Relaxed point defects in Sb2GeTeGa4 (I-4)

Each is one defect in a periodic cell, named by the atoms that it adds and removes. Nearby atoms may have rearranged, and its site needn't be the most stable one. Unless it was free, the lattice is the bulk crystal's, which may come from another functional.

One interstitial Ga atom (Ga25Ge6Sb12Te6, charge +1), relaxed in r2SCAN+rVV10:
49
Lattice="3.0124 -9.0371 -6.0104 3.0124 9.0371 -6.0104 9.0371 -3.0124 6.0104" pbc="T T T"
Sb 6.038 -3.023 -9.018
Ga 4.651 -4.558 -7.389
Ga 7.426 -1.468 -7.394
Ga 4.681 1.413 -7.417
Ge 5.995 -6.036 -6.017
Sb 9.042 -3.039 -6.019
Sb 15.054 -3.02 -6.003
Ge 6.049 -0.022 -6.019
Sb 3.072 2.982 -6.028
Sb 9.023 3.03 -6
Ge 6.028 6.009 -5.998
Ga 7.45 -4.65 -4.654
Ga 4.566 -1.394 -4.662
Ga 10.615 -1.41 -4.664
Ga 4.562 -7.416 -4.621
Ga 13.516 -4.665 -4.619
Ga 7.472 1.388 -4.637
Ga 4.581 4.639 -4.609
Te 5.965 -3.06 -3.07
Sb 9.076 0.008 -3.06
Te 6.029 -9.03 -3.001
Sb 3.012 -6.021 -3.016
Te 12.057 -3.026 -3.018
Te 6.027 2.992 -3.001
Sb 9.038 6.026 -2.984
Sb 8.947 -5.948 -2.934
Sb 3.094 -0.071 -2.934
Ga 7.571 -1.605 -1.497
Ga 10.547 1.649 -1.488
Ga 4.372 -4.478 -1.374
Ga 10.427 -4.425 -1.376
Ga 4.391 1.593 -1.369
Ga 7.654 4.442 -1.388
Ga 10.404 -10.499 -1.346
Ga 7.623 -7.583 -1.344
Ga 1.635 -1.561 -1.327
Ge 9.036 -9.023 -0.003
Sb 12.041 -6.019 -0.036
Ge 9.03 -2.97 -0.014
Sb 5.98 0.007 0.005
Ga 9.049 0.02 0.034
Ge 9.051 2.994 -0.009
Ga 10.512 -7.656 1.358
Ga 7.561 -4.345 1.369
Ga 4.454 -1.651 1.413
Ga 10.598 -1.733 1.459
Ga 7.458 1.746 1.45
Te 9.123 -5.94 2.929
Te 9.021 0.002 3.054

Te in place of one Ga atom (Ga23Ge6Sb12Te7, charge +1), relaxed in r2SCAN+rVV10:
48
Lattice="3.0124 -9.0371 -6.0104 3.0124 9.0371 -6.0104 9.0371 -3.0124 6.0104" pbc="T T T"
Sb 6.058 -2.965 -9.06
Sb 5.955 3.15 -8.93
Te 9.474 -0.453 -8.597
Ga 4.549 -4.448 -7.495
Ga 4.642 1.412 -7.391
Ga 7.418 -1.509 -7.328
Ge 6.024 -5.844 -6.168
Ge 6.052 -0.001 -6.02
Sb 3.034 3.022 -6.034
Ge 6.005 6.043 -6
Sb 8.996 -3.096 -5.944
Ge 12.067 0.009 -5.942
Te 4.578 -7.492 -4.602
Ga 13.493 -4.635 -4.637
Ga 4.566 -1.355 -4.645
Ga 10.575 -1.406 -4.639
Ga 7.482 1.388 -4.623
Ga 4.579 4.635 -4.626
Ga 7.453 -4.692 -4.54
Sb 9.026 -6.073 -2.973
Te 6.018 -2.981 -3.013
Te 12.052 -3.013 -3.026
Sb 3 0.014 -3.032
Sb 9.044 -0.002 -3.019
Te 6.02 3.012 -3.002
Ga 10.29 -10.384 -1.506
Ga 10.38 -4.428 -1.412
Ga 1.646 -1.556 -1.409
Ga 7.625 -1.51 -1.383
Ga 4.365 1.565 -1.404
Ga 10.419 1.553 -1.392
Ga 7.644 4.48 -1.377
Ga 7.697 -7.566 -1.271
Ga 4.463 -4.403 -1.323
Sb 6.041 -6.008 0.03
Sb 12.014 -5.965 -0.019
Ge 9.012 -2.982 -0.038
Sb 5.987 0.029 -0.004
Ge 9.039 3.019 -0.033
Ga 10.521 -7.633 1.349
Ga 10.495 -1.635 1.332
Ga 7.669 -4.419 1.393
Ga 4.529 -1.692 1.357
Ga 7.568 1.658 1.357
Te 9.031 0.018 2.941
Te 9.075 -6.054 2.998
Sb 6.068 -3.09 2.953
Sb 8.856 -3.026 5.789

Sb in place of one Ge atom (Ga64Ge15Sb33Te16, charge +1), relaxed in r2SCAN+rVV10:
128
Lattice="0 -12.0495 -12.0207 -12.0495 0 -12.0207 12.0495 0 -12.0207" pbc="T T T"
Ga -1.489 -10.482 -31.54
Ga -4.591 -10.67 -28.673
Ga -1.453 -7.393 -28.672
Ga 1.567 -10.563 -28.562
Sb -3.043 -12.026 -27.01
Te -0.007 -9.02 -27.029
Ga -7.665 -10.492 -25.425
Ga -1.632 -10.489 -25.395
Ga 4.401 -10.479 -25.408
Ga -4.39 -7.585 -25.42
Ga 1.652 -7.57 -25.413
Ga -1.633 -4.46 -25.422
Sb -0.004 -6.03 -24.052
Sb -6.03 -12.046 -24.043
Ge -9.037 -9.038 -24.036
Ge -3.017 -9.031 -24.025
Ge 3.012 -9.035 -24.029
Ge 9.034 -9.036 -24.038
Ge 3.013 -3.014 -24.038
Ga -10.496 -10.434 -22.684
Ga -4.465 -10.427 -22.659
Ga 1.564 -10.419 -22.655
Ga 7.567 -10.409 -22.674
Ga -7.587 -7.654 -22.661
Ga -1.558 -7.653 -22.657
Ga 4.467 -7.647 -22.666
Ga -4.468 -4.398 -22.664
Ga 1.569 -4.418 -22.681
Ga -1.556 -1.621 -22.684
Te -9.016 -12.046 -21.054
Sb -0.016 -3.045 -21.071
Sb -6.022 -9.034 -21.037
Sb -0.002 -9.04 -21.033
Sb 6.017 -9.033 -21.036
Te -3.016 -6.026 -21.036
Te 3.012 -6.029 -21.035
Ga 1.49 -1.574 -19.52
Ga -7.38 -10.601 -19.408
Ga -1.376 -10.599 -19.409
Ga 4.646 -10.593 -19.414
Ga -10.683 -7.463 -19.408
Ga -4.65 -7.478 -19.407
Ga 1.376 -7.483 -19.414
Ga 7.387 -7.462 -19.425
Ga -7.404 -4.575 -19.408
Ga -1.371 -4.59 -19.411
Ga 4.666 -4.587 -19.426
Ga -4.672 -1.45 -19.41
Sb -9.013 -9.012 -18.057
Sb -3.039 -3.039 -18.06
Sb -3.013 -9.037 -18.038
Sb 3.01 -9.039 -18.037
Sb 9.004 -9.009 -18.013
Ge -6.026 -6.025 -18.025
Ge -0.001 -6.037 -18.023
Ge 6.025 -6.025 -18.018
Sb 3.046 -3.043 -18.012
Sb -0.001 -0.007 -18.029
Ga 1.449 -10.664 -16.653
Ga -1.458 -7.416 -16.652
Ga 4.567 -7.412 -16.657
Ga 1.451 -4.659 -16.653
Ga -10.592 -4.636 -16.65
Ga 7.48 -4.637 -16.655
Ga -7.488 -1.389 -16.651
Ga 4.592 -1.383 -16.65
Ga -4.565 -10.66 -16.65
Ga -7.466 -7.401 -16.643
Ga -4.583 -4.65 -16.643
Ga -1.572 -1.493 -16.538
Sb 3.008 -12.048 -15.028
Te -6.021 -9.038 -15.026
Te -0.001 -9.036 -15.027
Te 6.022 -9.035 -15.025
Sb -9.033 -6.019 -15.027
Sb -3.014 -6.029 -15.028
Sb 3.015 -6.029 -15.02
Sb 9.032 -6.02 -15.019
Te -6.024 -3.008 -15.029
Te 0.011 -3.031 -15.008
Te 6.03 -3.015 -15.02
Sb 3.041 -0.024 -14.991
Ga -1.641 -10.484 -13.407
Ga -4.389 -7.582 -13.402
Ga 1.633 -7.589 -13.402
Ga -7.657 -4.462 -13.403
Ga -1.65 -4.477 -13.393
Ga 4.387 -4.465 -13.399
Ga -10.409 -1.565 -13.408
Ga -4.403 -1.568 -13.384
Ga 1.632 -1.559 -13.373
Ga 7.666 -1.553 -13.403
Sb -6.024 -6.022 -12.03
Sb 0.002 -6.021 -12.032
Sb 6.022 -6.026 -12.023
Ge -3.013 -3.014 -12.008
Ge 3.014 -3.019 -12.004
Ge 9.033 -3.013 -12.016
Sb 0 0.001 -12.01
Sb 6.025 -0.002 -12.024
Ga -1.567 -7.638 -10.66
Ga -7.571 -1.641 -10.652
Ga -4.464 -4.404 -10.642
Ga 1.554 -4.399 -10.637
Ga -1.563 -1.631 -10.635
Ga 4.464 -1.625 -10.639
Sb 0.015 -9.01 -9.048
Te -3.004 -6.025 -9.014
Te 3.01 -6.028 -9.014
Sb -6.017 -3.015 -9.017
Sb 0.002 -3.008 -9.011
Sb 6.019 -3.02 -9.017
Te -3.012 -0.002 -9.012
Te 3.016 0 -9.014
Te 9.018 -0.007 -9.034
Ga -1.375 -4.566 -7.393
Ga -4.646 -1.455 -7.392
Ga 1.376 -1.448 -7.388
Ge -0.002 -6.013 -6
Sb -3.012 -3.012 -6.017
Sb 3.01 -3.013 -6.018
Ge -6.012 0 -5.999
Ge -0.001 0.001 -6.002
Ge 6.01 -0.001 -6.001
Ga -1.452 -1.386 -4.634
Te 0.001 -3.014 -3.008
Sb -3.009 0.001 -3.008
Sb -0.002 -0.002 -0.022

Te in place of one Sb atom (Ga64Ge16Sb31Te17, charge +1), relaxed in r2SCAN+rVV10:
128
Lattice="0 -12.0495 -12.0207 -12.0495 0 -12.0207 12.0495 0 -12.0207" pbc="T T T"
Ga -1.379 -10.604 -31.412
Ge -0.001 -6.023 -30.046
Ga -4.57 -10.67 -28.67
Ga 1.455 -10.664 -28.666
Ga -1.448 -7.414 -28.675
Sb -3.012 -6.032 -27.052
Sb -3.009 -12.047 -27.043
Te 0.002 -9.037 -27.046
Te 6.024 -9.039 -27.044
Sb 3.015 -6.031 -27.046
Ga -7.644 -10.501 -25.424
Ga -1.635 -10.487 -25.42
Ga 4.381 -10.486 -25.423
Ga -4.388 -7.585 -25.42
Ga 1.641 -7.59 -25.424
Ga -1.628 -4.484 -25.428
Ge -3.013 -9.036 -24.036
Ge 3.009 -9.038 -24.03
Ge 9.016 -9.02 -23.994
Sb 0.001 -6.033 -24.048
Sb 6.023 -6.028 -24.039
Ge 3.029 -3.032 -23.995
Ga -4.46 -10.421 -22.661
Ga 1.556 -10.426 -22.665
Ga 7.558 -10.429 -22.655
Ga -7.582 -7.653 -22.658
Ga -1.561 -7.657 -22.662
Ga 4.462 -7.656 -22.66
Ga -4.465 -4.4 -22.659
Ga 1.552 -4.419 -22.656
Ga -10.433 -10.353 -22.605
Ga -1.619 -1.699 -22.607
Te 9.034 -12.044 -21.035
Sb -6.02 -9.034 -21.039
Sb 0.002 -9.037 -21.039
Sb 6.016 -9.036 -21.023
Sb 12.027 -9.034 -21.021
Te -3.009 -6.027 -21.041
Te 3.015 -6.028 -21.029
Te 9.038 -6.021 -21.029
Sb 0.02 -3.017 -21.021
Sb 6.033 -3.015 -21.026
Ga -7.389 -10.582 -19.406
Ga -1.376 -10.592 -19.417
Ga 4.643 -10.605 -19.408
Ga -10.664 -7.472 -19.41
Ga -4.651 -7.472 -19.413
Ga 1.37 -7.48 -19.412
Ga 7.399 -7.474 -19.407
Ga -7.396 -4.576 -19.415
Ga -1.385 -4.578 -19.408
Ga 4.651 -4.572 -19.408
Ga -4.658 -1.468 -19.405
Ga 1.378 -1.445 -19.393
Sb -9.039 -9.039 -18.035
Sb -3.014 -9.035 -18.042
Sb 3.01 -9.036 -18.037
Sb 9.031 -9.036 -18.033
Ge -6.026 -6.025 -18.024
Ge 0.001 -6.025 -18.023
Ge 6.023 -6.025 -18.018
Sb -3.015 -3.017 -18.032
Sb 3.015 -3.014 -18.034
Ge -6.025 0 -18.021
Ge -0.002 -0.002 -18.008
Ge 6.024 -0.002 -18.021
Ga -4.576 -10.653 -16.657
Ga 1.445 -10.665 -16.665
Ga -7.476 -7.412 -16.655
Ga -1.467 -7.404 -16.659
Ga 4.568 -7.412 -16.651
Ga -10.581 -4.648 -16.66
Ga -4.575 -4.645 -16.651
Ga 1.449 -4.638 -16.652
Ga -7.473 -1.4 -16.656
Ga 4.566 -1.38 -16.65
Ga 7.478 -4.64 -16.65
Ga -1.458 -1.391 -16.646
Sb 3.017 -12.036 -15.039
Te -0.002 -9.038 -15.026
Te 6.025 -9.04 -15.027
Sb -3.012 -6.023 -15.023
Sb 3.014 -6.02 -15.029
Te -6.021 -3.015 -15.022
Te 0.001 -3.015 -15.024
Te 6.021 -3.012 -15.029
Sb 3.009 -0.002 -15.02
Sb 9.032 -0.016 -15.04
Ga -10.339 -1.623 -13.45
Ga -1.715 -10.429 -13.449
Ga -4.391 -7.581 -13.41
Ga 1.628 -7.566 -13.405
Ga -7.659 -4.47 -13.409
Ga -1.641 -4.459 -13.402
Ga 4.387 -4.463 -13.398
Ga -4.38 -1.563 -13.404
Ga 1.635 -1.562 -13.398
Ga 7.642 -1.551 -13.406
Ge 9.023 -3.025 -12.051
Ge 3.025 -9.026 -12.049
Sb -0.003 -6.017 -12.026
Sb 6.024 -6.024 -12.026
Ge -3.012 -3.011 -12.008
Ge 3.01 -3.014 -12.014
Sb -6.014 -0.002 -12.026
Sb -0.002 -0.001 -12.028
Sb 6.014 0 -12.026
Ga -1.555 -7.634 -10.637
Ga -4.464 -4.397 -10.642
Ga 1.56 -4.396 -10.641
Ga -7.561 -1.624 -10.636
Ga -1.557 -1.626 -10.642
Ga 4.46 -1.632 -10.641
Te 3.014 -6.026 -9.021
Sb 0.003 -3.01 -9.018
Sb 6.024 -3.017 -9.021
Te -9.031 -0.007 -9.014
Te -3.007 0.001 -9.017
Te 3.012 -0.002 -9.018
Ga -1.369 -4.566 -7.392
Ga 1.38 -1.455 -7.396
Ga -4.643 -1.445 -7.389
Sb -3.013 -3.014 -6.015
Sb 3.016 -3.014 -6.022
Ge 0 0 -6.017
Ga -1.447 -1.385 -4.649
Te -0.001 -3.015 -3.011
Te 0.001 0 -0.015

Sb in place of one Te atom (Ga64Ge16Sb33Te15, charge -1), relaxed in r2SCAN+rVV10:
128
Lattice="0 -12.0495 -12.0207 -12.0495 0 -12.0207 12.0495 0 -12.0207" pbc="T T T"
Sb -0.003 -9.038 -33.043
Ga -1.373 -10.604 -31.411
Ge -6.023 -12.047 -30.044
Ge 0.027 -12.043 -30.031
Sb 3.001 -9.05 -30.046
Ga -4.553 -10.669 -28.68
Ga 1.399 -10.613 -28.615
Ga -1.399 -7.463 -28.615
Sb 3.003 -12.042 -27.06
Sb -3.002 -6.035 -27.058
Sb -3.006 -12.045 -27.035
Te -6.013 -9.039 -27.048
Sb 0.001 -9.038 -27.04
Te 6.018 -9.037 -27.049
Sb 3.005 -6.031 -27.034
Te 0 -3.02 -27.046
Ga -1.586 -10.437 -25.486
Ga 1.587 -7.639 -25.485
Ga -7.659 -10.484 -25.424
Ga 4.365 -10.488 -25.417
Ga -4.363 -7.588 -25.414
Ga -1.637 -4.487 -25.415
Sb -0.02 -12.036 -24.056
Sb 6.019 -12.046 -24.052
Sb 0.02 -6.04 -24.056
Ge -3.002 -9.073 -24.043
Ge -9.038 -9.037 -24.03
Ge 3.003 -9.005 -24.045
Ge 9.036 -9.036 -24.031
Ge -3.01 -3.018 -24.038
Ge 3.012 -3.017 -24.032
Ga -10.497 -10.419 -22.657
Ga -4.469 -10.416 -22.663
Ga 1.559 -10.417 -22.687
Ga 7.58 -10.426 -22.663
Ga -1.56 -7.66 -22.685
Ga 4.469 -7.66 -22.664
Ga -7.581 -7.65 -22.661
Ga -4.465 -4.4 -22.664
Ga 1.547 -4.403 -22.67
Ga -1.563 -1.632 -22.661
Te 3.008 -12.045 -21.044
Sb -6.026 -9.039 -21.033
Sb 0 -9.038 -21.045
Sb 6.026 -9.037 -21.034
Te -9.041 -6.029 -21.034
Te -3.008 -6.033 -21.043
Te 3.016 -6.023 -21.04
Te 9.037 -6.025 -21.033
Sb 0.001 -3.017 -21.038
Ga -7.405 -10.583 -19.402
Ga -1.373 -10.595 -19.417
Ga 4.65 -10.6 -19.416
Ga -10.68 -7.473 -19.389
Ga -4.651 -7.474 -19.414
Ga 1.374 -7.48 -19.419
Ga 7.405 -7.49 -19.404
Ga -7.399 -4.571 -19.416
Ga -1.378 -4.574 -19.416
Ga 4.651 -4.574 -19.408
Ga -4.652 -1.452 -19.413
Ga 1.365 -1.453 -19.411
Sb -3.014 -9.039 -18.039
Sb 3.013 -9.037 -18.039
Sb 9.049 -9.023 -18.026
Ge -6.029 -6.027 -18.025
Ge 0 -6.026 -18.028
Ge 6.031 -6.025 -18.023
Ge 12.02 -6.032 -18.01
Sb -3.01 -3.011 -18.041
Sb 3.012 -3.01 -18.037
Ge 6.017 0.001 -18.021
Ga -4.576 -10.666 -16.65
Ga 1.454 -10.666 -16.654
Ga -7.496 -7.405 -16.658
Ga -1.457 -7.407 -16.656
Ga 4.577 -7.412 -16.651
Ga -10.597 -4.658 -16.656
Ga -4.573 -4.639 -16.659
Ga 1.452 -4.638 -16.653
Ga -7.481 -1.385 -16.659
Ga -1.454 -1.372 -16.658
Ga 7.485 -4.649 -16.64
Ga 4.566 -1.382 -16.64
Te 0.001 -9.034 -15.026
Sb -3.014 -6.021 -15.026
Sb 3.015 -6.022 -15.026
Te -6.026 -3.011 -15.032
Te 0.004 -3.007 -15.026
Te 6.028 -3.016 -15.028
Sb -9.036 0 -15.025
Sb 9.036 -0.004 -15.025
Ga -1.639 -10.49 -13.4
Ga -4.389 -7.587 -13.404
Ga 1.641 -7.58 -13.399
Ga -7.668 -4.467 -13.411
Ga -1.636 -4.458 -13.403
Ga 4.39 -4.462 -13.396
Ga -10.413 -1.565 -13.402
Ga -4.382 -1.557 -13.412
Ga 7.66 -1.563 -13.397
Ga 1.639 -1.539 -13.394
Sb -6.027 -6.023 -12.03
Sb -0.003 -6.023 -12.026
Sb 6.03 -6.03 -12.031
Ge -3.014 -3.009 -12.011
Ge 3.009 -3.009 -12.016
Sb -6.024 -0.002 -12.03
Ga -1.548 -1.624 -10.65
Ga -1.556 -7.656 -10.636
Ga -4.466 -4.399 -10.643
Ga 1.561 -4.395 -10.64
Ga -7.585 -1.627 -10.643
Ga 4.465 -1.628 -10.642
Sb -6.023 -3.01 -9.013
Sb -0.002 -3.008 -9.016
Sb 6.027 -3.012 -9.018
Te -9.035 0 -9.013
Te -3.012 -0.004 -9.018
Te 9.038 0 -9.015
Ga -1.365 -4.569 -7.389
Ga 1.378 -1.451 -7.393
Ga -4.648 -1.448 -7.384
Sb -3.014 -3.016 -6.013
Sb 3.008 -3.017 -6.018
Ge -0.001 0 -6.004
Ga -1.452 -1.389 -4.63
Sb -0.001 -0.003 -0.005

Ge in place of one Sb atom (Ga64Ge17Sb31Te16, charge -1), relaxed in r2SCAN+rVV10:
128
Lattice="0 -12.0495 -12.0207 -12.0495 0 -12.0207 12.0495 0 -12.0207" pbc="T T T"
Te -2.993 -12.036 -33.052
Ge 0 -9.035 -33.052
Ga -1.263 -10.488 -31.548
Ge -0.024 -12.007 -30.078
Sb -2.982 -9.059 -30.084
Ga -4.554 -10.657 -28.685
Ga 1.459 -10.667 -28.691
Ga -1.456 -7.409 -28.693
Sb 3.015 -12.042 -27.052
Te 0.005 -9.035 -27.051
Sb -3.006 -6.029 -27.051
Sb -9.037 -12.047 -27.038
Sb -3.009 -12.047 -27.046
Te -6.025 -9.045 -27.041
Ga -7.686 -10.478 -25.397
Ga -1.633 -10.483 -25.423
Ga 4.391 -10.484 -25.425
Ga -4.388 -7.582 -25.425
Ga 1.638 -7.582 -25.424
Ga -1.638 -4.461 -25.427
Sb -12.036 -12.018 -24.017
Sb -6.031 -12.047 -24.044
Sb 0.003 -12.047 -24.047
Sb 6.028 -12.042 -24.049
Ge -9.078 -9.054 -23.995
Ge -3.015 -9.036 -24.032
Ge 3.016 -9.033 -24.032
Sb 0 -6.021 -24.047
Ge -3.009 -3.01 -24.033
Ge 3.013 -3.006 -24.029
Ga -4.475 -10.417 -22.66
Ga 1.563 -10.421 -22.661
Ga 7.604 -10.424 -22.666
Ga -1.557 -7.651 -22.663
Ga 4.478 -7.654 -22.661
Ga -7.601 -7.65 -22.667
Ga -4.468 -4.397 -22.668
Ga 1.559 -4.393 -22.658
Ga -1.559 -1.611 -22.67
Ga -10.603 -10.308 -22.547
Te -9.053 -12.026 -21.045
Te -3.009 -12.044 -21.037
Sb -6.037 -9.036 -21.034
Sb 0.005 -9.033 -21.033
Sb 6.038 -9.037 -21.034
Te -9.051 -6.039 -21.032
Te -3.008 -6.02 -21.036
Te 3.023 -6.022 -21.036
Sb 0.001 -3 -21.035
Ga -10.783 -7.584 -19.527
Ga -7.42 -10.594 -19.403
Ga -1.373 -10.594 -19.408
Ga 4.66 -10.59 -19.411
Ga -4.654 -7.477 -19.415
Ga 1.38 -7.47 -19.409
Ga 7.423 -7.477 -19.404
Ga -7.408 -4.581 -19.422
Ga -1.368 -4.561 -19.411
Ga 4.658 -4.567 -19.405
Ga -4.641 -1.439 -19.421
Ga 1.377 -1.428 -19.407
Sb -9.066 -9.014 -18.061
Ge -12.024 -6.065 -18.057
Ge -6.027 -12.043 -18.025
Sb -3.015 -9.034 -18.037
Sb 3.016 -9.034 -18.036
Ge -6.028 -6.023 -18.023
Ge 0.001 -6.019 -18.02
Ge 6.031 -6.029 -18.024
Sb -3.013 -3.006 -18.037
Sb 3.009 -3.007 -18.042
Ge -6.02 0.001 -18.02
Ga -7.491 -7.418 -16.666
Ga -10.602 -4.661 -16.671
Ga -4.568 -4.64 -16.652
Ga 7.483 -4.64 -16.653
Ga -7.48 -1.383 -16.651
Ga -1.446 -1.363 -16.672
Ga 4.573 -1.385 -16.655
Ga -4.572 -10.666 -16.648
Ga 1.456 -10.662 -16.649
Ga -1.451 -7.411 -16.648
Ga 4.576 -7.407 -16.647
Ga 1.46 -4.637 -16.648
Sb -3.007 -12.048 -15.025
Te -6.015 -9.027 -15.021
Te 0.004 -9.037 -15.02
Sb -9.033 -6.022 -15.027
Sb -3.007 -6.022 -15.02
Sb 3.015 -6.025 -15.019
Te -12.037 -3.015 -15.028
Te -6.02 -3.008 -15.023
Te -0.001 -3.005 -15.03
Te 6.032 -3.009 -15.028
Ga -1.641 -10.495 -13.385
Ga -4.358 -7.59 -13.377
Ga 1.644 -7.576 -13.382
Ga -7.661 -4.462 -13.396
Ga -1.624 -4.477 -13.385
Ga 4.39 -4.458 -13.401
Ga -4.383 -1.554 -13.394
Ga 1.643 -1.556 -13.407
Ga 7.665 -1.556 -13.4
Ga -10.42 -1.54 -13.381
Ge -2.97 -9.019 -11.976
Sb -0.014 -6.051 -11.996
Sb -6.017 -6.022 -12.026
Sb 6.022 -6.027 -12.028
Ge -3.009 -3.015 -12.011
Ge 3.009 -3.011 -12.012
Ga -4.452 -4.406 -10.63
Ga 1.561 -4.413 -10.649
Ga -7.593 -1.617 -10.627
Ga -1.554 -1.63 -10.639
Ga 4.47 -1.627 -10.648
Ga -1.445 -7.765 -10.528
Te -2.992 -6.045 -9.025
Sb -6.02 -3.01 -9.014
Sb 0.001 -3.022 -9.014
Sb 6.026 -3.011 -9.015
Te 3.019 0 -9.013
Ga -1.374 -4.594 -7.386
Ga 1.373 -1.457 -7.392
Ga -4.648 -1.449 -7.386
Sb -3.006 -3.015 -6.02
Sb 3.013 -3.014 -6.015
Ge 0.002 0 -6
Ga -1.452 -1.389 -4.629
